Relaxed surfaces of Ge2GaTe (P-3m1)

Miller indices refer to the conventional cell with roughly a = 4.0 Å, c = 15.0 Å. A slab's termination, or an adsorbate's site, needn't be the most stable one. Unless it was free, the lattice is the bulk crystal's, which may come from another functional.

A (0001) slab (2 Ga, 4 Ge and 2 Te atoms), relaxed in r2SCAN+rVV10:
8
Lattice="4.0343 0 0 -2.0171 3.4938 0 0 0 25.7045" pbc="T T F"
Te 0 2.329 7.131
Ga 2.017 1.165 8.398
Ge 2.017 1.165 10.824
Ge 0 0 11.627
Ge 0 0 14.077
Ge 0 2.329 14.88
Ga 0 2.329 17.306
Te 2.017 1.165 18.574
